Relaxed structures from a DFT study of the reaction AsH2C(CH3)3(g) → AsHC(CH3)3* + H* (dissociative adsorption) at the two atoms of one dimer (bare Si and bare Si) on otherwise H-covered Si(001)-2×1

They can include metastable forms and reference structures, such as a clean host or a free molecule. Learned potentials proposed many of the starting structures, and made any amorphous part.

A slab (AsC4H57Si112), relaxed in r2SCAN+rVV10 with the first 64 atoms held:
174
Lattice="15.3748 0 0 0 15.3748 0 0 0 27.5" pbc="T T F"
H 1.922 0.789 6
H 5.766 0.789 6
H 9.609 0.789 6
H 13.453 0.789 6
H 1.922 3.055 6
H 5.766 3.055 6
H 9.609 3.055 6
H 13.453 3.055 6
H 1.922 4.633 6
H 5.766 4.633 6
H 9.609 4.633 6
H 13.453 4.633 6
H 1.922 6.899 6
H 5.766 6.899 6
H 9.609 6.899 6
H 13.453 6.899 6
H 1.922 8.476 6
H 5.766 8.476 6
H 9.609 8.476 6
H 13.453 8.476 6
H 1.922 10.742 6
H 5.766 10.742 6
H 9.609 10.742 6
H 13.453 10.742 6
H 1.922 12.32 6
H 5.766 12.32 6
H 9.609 12.32 6
H 13.453 12.32 6
H 1.922 14.586 6
H 5.766 14.586 6
H 9.609 14.586 6
H 13.453 14.586 6
Si 1.922 1.922 6.968
Si 5.766 1.922 6.968
Si 9.609 1.922 6.968
Si 13.453 1.922 6.968
Si 1.922 5.766 6.968
Si 5.766 5.766 6.968
Si 9.609 5.766 6.968
Si 13.453 5.766 6.968
Si 1.922 9.609 6.968
Si 5.766 9.609 6.968
Si 9.609 9.609 6.968
Si 13.453 9.609 6.968
Si 1.922 13.453 6.968
Si 5.766 13.453 6.968
Si 9.609 13.453 6.968
Si 13.453 13.453 6.968
Si 0 1.922 8.327
Si 3.844 1.922 8.327
Si 7.687 1.922 8.327
Si 11.531 1.922 8.327
Si 0 5.766 8.327
Si 3.844 5.766 8.327
Si 7.687 5.766 8.327
Si 11.531 5.766 8.327
Si 0 9.609 8.327
Si 3.844 9.609 8.327
Si 7.687 9.609 8.327
Si 11.531 9.609 8.327
Si 0 13.453 8.327
Si 3.844 13.453 8.327
Si 7.687 13.453 8.327
Si 11.531 13.453 8.327
Si 3.877 0 9.683
Si 7.657 0 9.683
Si 11.569 0.001 9.68
Si 15.344 0 9.683
Si 3.874 3.843 9.682
Si 7.657 3.843 9.682
Si 11.569 3.841 9.68
Si 15.336 3.845 9.687
Si 3.874 7.688 9.684
Si 7.66 7.688 9.684
Si 11.566 7.689 9.686
Si 15.337 7.688 9.686
Si 3.874 11.53 9.685
Si 7.655 11.531 9.683
Si 11.563 11.53 9.686
Si 15.335 11.529 9.689
Si 9.615 3.838 10.948
Si 1.923 -0.001 10.958
Si 9.616 0.003 10.951
Si 1.92 3.844 10.957
Si 1.919 7.688 10.958
Si 9.611 7.692 10.963
Si 1.919 11.529 10.959
Si 9.607 11.527 10.96
Si 5.767 0.001 11.122
Si 13.456 0.001 11.124
Si 5.766 3.841 11.119
Si 13.448 3.854 11.136
Si 5.768 7.69 11.119
Si 13.452 7.687 11.134
Si 5.765 11.531 11.124
Si 13.445 11.52 11.137
Si 1.922 1.922 12.274
Si 9.618 1.922 12.268
Si 1.916 5.766 12.274
Si 9.659 5.758 12.258
Si 1.914 9.607 12.279
Si 9.634 9.61 12.289
Si 1.923 13.451 12.275
Si 9.623 13.457 12.261
Si 5.768 1.923 12.524
Si 13.452 1.923 12.525
Si 5.765 5.768 12.514
Si 13.423 5.774 12.548
Si 5.763 9.608 12.528
Si 13.419 9.6 12.55
Si 5.767 13.454 12.522
Si 13.454 13.453 12.522
Si 7.819 5.744 13.708
Si 7.806 13.466 13.743
Si 0.108 1.922 13.766
Si 3.737 1.921 13.765
Si 7.803 1.922 13.757
Si 11.425 1.931 13.768
Si 0.098 5.766 13.763
Si 3.737 5.762 13.761
Si 11.404 5.861 13.819
Si 11.4 9.514 13.825
Si 0.095 9.607 13.767
Si 3.733 9.61 13.771
Si 7.795 9.63 13.769
Si 11.428 13.45 13.764
Si 0.108 13.452 13.766
Si 3.738 13.453 13.767
Si 8.621 7.678 14.805
Si 0.718 0 14.985
Si 3.126 0 14.985
Si 8.414 0.003 14.978
Si 10.821 0.002 14.98
Si 0.715 3.847 14.984
Si 3.125 3.843 14.983
Si 8.433 3.844 14.962
Si 10.841 3.875 14.969
Si 0.706 7.685 14.986
Si 3.113 7.682 14.975
Si 0.712 11.528 14.985
Si 3.121 11.532 14.986
Si 10.849 11.507 14.967
Si 8.443 11.56 14.961
Si 10.979 7.685 15.317
H 7.871 3.854 16.35
H 0.186 -0.001 16.381
H 3.662 0.001 16.38
H 11.348 0 16.378
H 0.189 3.844 16.382
H 3.664 3.85 16.377
H 11.337 3.843 16.379
H 0.189 7.683 16.387
H 3.643 7.666 16.377
H 0.185 11.533 16.383
H 3.658 11.532 16.383
H 11.339 11.544 16.38
H 7.905 11.617 16.354
H 7.87 15.369 16.37
H 6.099 6.684 16.703
H 6.345 10.051 16.819
As 7.463 7.299 16.893
H 8.149 6.185 17.632
H 5.108 9.083 17.638
H 8.828 9.871 17.65
C 6.062 9.597 17.771
C 7.138 8.657 18.305
C 8.461 9.374 18.549
H 5.91 10.41 18.488
H 9.236 8.69 18.9
H 8.312 10.14 19.316
H 5.741 7.365 19.37
C 6.658 7.929 19.554
H 7.416 7.249 19.946
H 6.441 8.67 20.33

A slab (AsC4H57Si112), relaxed in r2SCAN+rVV10 with the first 64 atoms held:
174
Lattice="15.3748 0 0 0 15.3748 0 0 0 27.5" pbc="T T F"
H 1.922 0.789 6
H 5.766 0.789 6
H 9.609 0.789 6
H 13.453 0.789 6
H 1.922 3.055 6
H 5.766 3.055 6
H 9.609 3.055 6
H 13.453 3.055 6
H 1.922 4.633 6
H 5.766 4.633 6
H 9.609 4.633 6
H 13.453 4.633 6
H 1.922 6.899 6
H 5.766 6.899 6
H 9.609 6.899 6
H 13.453 6.899 6
H 1.922 8.476 6
H 5.766 8.476 6
H 9.609 8.476 6
H 13.453 8.476 6
H 1.922 10.742 6
H 5.766 10.742 6
H 9.609 10.742 6
H 13.453 10.742 6
H 1.922 12.32 6
H 5.766 12.32 6
H 9.609 12.32 6
H 13.453 12.32 6
H 1.922 14.586 6
H 5.766 14.586 6
H 9.609 14.586 6
H 13.453 14.586 6
Si 1.922 1.922 6.968
Si 5.766 1.922 6.968
Si 9.609 1.922 6.968
Si 13.453 1.922 6.968
Si 1.922 5.766 6.968
Si 5.766 5.766 6.968
Si 9.609 5.766 6.968
Si 13.453 5.766 6.968
Si 1.922 9.609 6.968
Si 5.766 9.609 6.968
Si 9.609 9.609 6.968
Si 13.453 9.609 6.968
Si 1.922 13.453 6.968
Si 5.766 13.453 6.968
Si 9.609 13.453 6.968
Si 13.453 13.453 6.968
Si 0 1.922 8.327
Si 3.844 1.922 8.327
Si 7.687 1.922 8.327
Si 11.531 1.922 8.327
Si 0 5.766 8.327
Si 3.844 5.766 8.327
Si 7.687 5.766 8.327
Si 11.531 5.766 8.327
Si 0 9.609 8.327
Si 3.844 9.609 8.327
Si 7.687 9.609 8.327
Si 11.531 9.609 8.327
Si 0 13.453 8.327
Si 3.844 13.453 8.327
Si 7.687 13.453 8.327
Si 11.531 13.453 8.327
Si 3.877 0 9.684
Si 7.655 0 9.685
Si 11.561 0 9.685
Si 15.341 0 9.685
Si 3.883 3.845 9.688
Si 7.652 3.842 9.683
Si 11.563 3.842 9.682
Si 15.344 3.843 9.684
Si 3.88 7.687 9.685
Si 7.649 7.687 9.683
Si 11.558 7.687 9.682
Si 15.344 7.687 9.682
Si 3.883 11.529 9.688
Si 7.651 11.533 9.682
Si 11.563 11.532 9.682
Si 15.344 11.531 9.684
Si 1.922 0 10.958
Si 9.608 0 10.963
Si 1.924 3.845 10.958
Si 9.608 3.839 10.951
Si 1.923 7.687 10.957
Si 9.604 7.687 10.954
Si 1.924 11.53 10.958
Si 9.607 11.537 10.951
Si 5.766 0 11.127
Si 13.45 0 11.127
Si 13.453 3.841 11.122
Si 5.771 3.853 11.137
Si 5.764 7.687 11.133
Si 13.451 7.687 11.116
Si 5.771 11.521 11.137
Si 13.453 11.534 11.121
Si 1.923 1.922 12.274
Si 9.605 1.924 12.275
Si 1.926 5.767 12.276
Si 9.568 5.76 12.262
Si 1.926 9.608 12.276
Si 9.567 9.615 12.26
Si 1.923 13.452 12.274
Si 9.605 13.451 12.276
Si 5.769 1.923 12.526
Si 13.45 1.923 12.528
Si 5.793 5.774 12.547
Si 13.454 5.768 12.517
Si 5.793 9.601 12.546
Si 13.453 9.607 12.516
Si 5.769 13.451 12.527
Si 13.45 13.451 12.529
Si 11.406 5.748 13.723
Si 11.403 9.627 13.72
Si 0.108 1.921 13.766
Si 3.737 1.923 13.767
Si 7.795 1.931 13.773
Si 11.418 1.924 13.769
Si 0.106 5.764 13.765
Si 3.744 5.768 13.766
Si 7.816 5.856 13.812
Si 7.815 9.518 13.811
Si 0.106 9.61 13.764
Si 3.744 9.606 13.766
Si 7.795 13.444 13.774
Si 11.418 13.45 13.772
Si 0.108 13.453 13.766
Si 3.736 13.452 13.767
Si 10.598 7.688 14.792
Si 0.719 0 14.986
Si 3.127 0 14.985
Si 8.399 0.001 14.985
Si 10.807 0 14.988
Si 0.72 3.843 14.984
Si 3.128 3.847 14.984
Si 8.378 3.877 14.973
Si 10.788 3.851 14.975
Si 0.721 7.687 14.979
Si 3.13 7.687 14.988
Si 0.72 11.531 14.983
Si 3.129 11.527 14.985
Si 8.378 11.498 14.972
Si 10.787 11.522 14.976
Si 8.231 7.688 15.295
H 0.183 0 16.38
H 3.658 0 16.381
H 7.871 0.002 16.383
H 11.343 0.002 16.383
H 0.182 3.845 16.379
H 3.655 3.844 16.382
H 7.878 3.85 16.383
H 11.347 3.876 16.365
H 0.182 7.688 16.377
H 3.651 7.688 16.387
H 0.181 11.527 16.379
H 3.656 11.53 16.382
H 7.876 11.523 16.382
H 11.344 11.487 16.368
As 11.864 7.703 16.865
H 12.843 6.565 16.981
H 12.815 8.864 16.974
H 9.35 6.411 17.878
H 9.325 8.947 17.871
H 10.712 5.526 18.601
C 10.942 7.696 18.623
H 10.663 9.861 18.604
C 10.099 6.427 18.673
C 10.07 8.946 18.671
H 9.569 6.395 19.63
H 9.533 8.964 19.624
H 12.65 6.832 19.668
C 12.004 7.711 19.715
H 12.627 8.605 19.666
H 11.505 7.705 20.689
